Relaxed point defects in PdIn2 (Fm-3m)

Each is one defect in a periodic cell, named by the atoms that it adds and removes. Nearby atoms may have rearranged, and its site needn't be the most stable one. Unless it was free, the lattice is the bulk crystal's, which may come from another functional.

One interstitial H atom (HIn32Pd16), relaxed in r2SCAN with the lattice free:
49
Lattice="6.4328 -6.3662 -6.4321 6.4328 6.3662 6.4321 6.4328 -6.3662 6.4322" pbc="T T T"
In 7.968 -4.825 -4.763
Pd 9.649 -6.371 -3.195
Pd 6.412 -3.18 -3.207
In 8.033 -4.78 -1.599
In 11.264 -4.78 -1.599
Pd 3.216 -3.18 -0.011
Pd 9.649 -3.185 -0.011
In 11.266 -7.966 1.594
In 8.033 -4.779 1.577
In 11.264 -4.779 1.577
In 1.616 -1.583 1.588
In 4.815 -1.583 1.588
In 8.043 -1.599 1.606
In 11.254 -1.599 1.606
In 8.06 1.586 1.604
In 11.237 1.586 1.604
In 4.896 1.541 1.669
Pd 9.649 -6.371 3.171
Pd 6.412 -3.179 3.185
Pd 12.885 -3.179 3.185
Pd 9.649 -0.019 3.216
Pd 6.452 3.187 3.225
In 7.967 -4.826 4.739
In 11.33 -4.826 4.739
In 14.476 -7.966 4.804
In 8.049 -7.949 4.822
In 11.248 -7.949 4.822
In 14.493 -4.779 4.806
In 17.669 -4.779 4.806
In 4.832 -1.599 4.816
In 8.055 -1.628 4.829
In 11.242 -1.628 4.829
In 14.465 -1.599 4.816
In 8.05 1.573 4.823
In 11.247 1.573 4.823
Pd 12.898 -6.371 6.421
Pd 19.265 -6.371 6.421
H 9.649 -4.934 6.414
Pd 9.649 -3.303 6.421
Pd 16.081 -3.185 6.421
Pd 6.442 -0.019 6.421
Pd 12.855 -0.019 6.421
In 8.057 -1.628 8.013
In 11.241 -1.628 8.013
In 14.464 -1.599 8.027
In 8.05 1.573 8.019
In 11.247 1.573 8.019
Pd 9.649 -0.019 9.628
In 11.254 -1.599 11.236
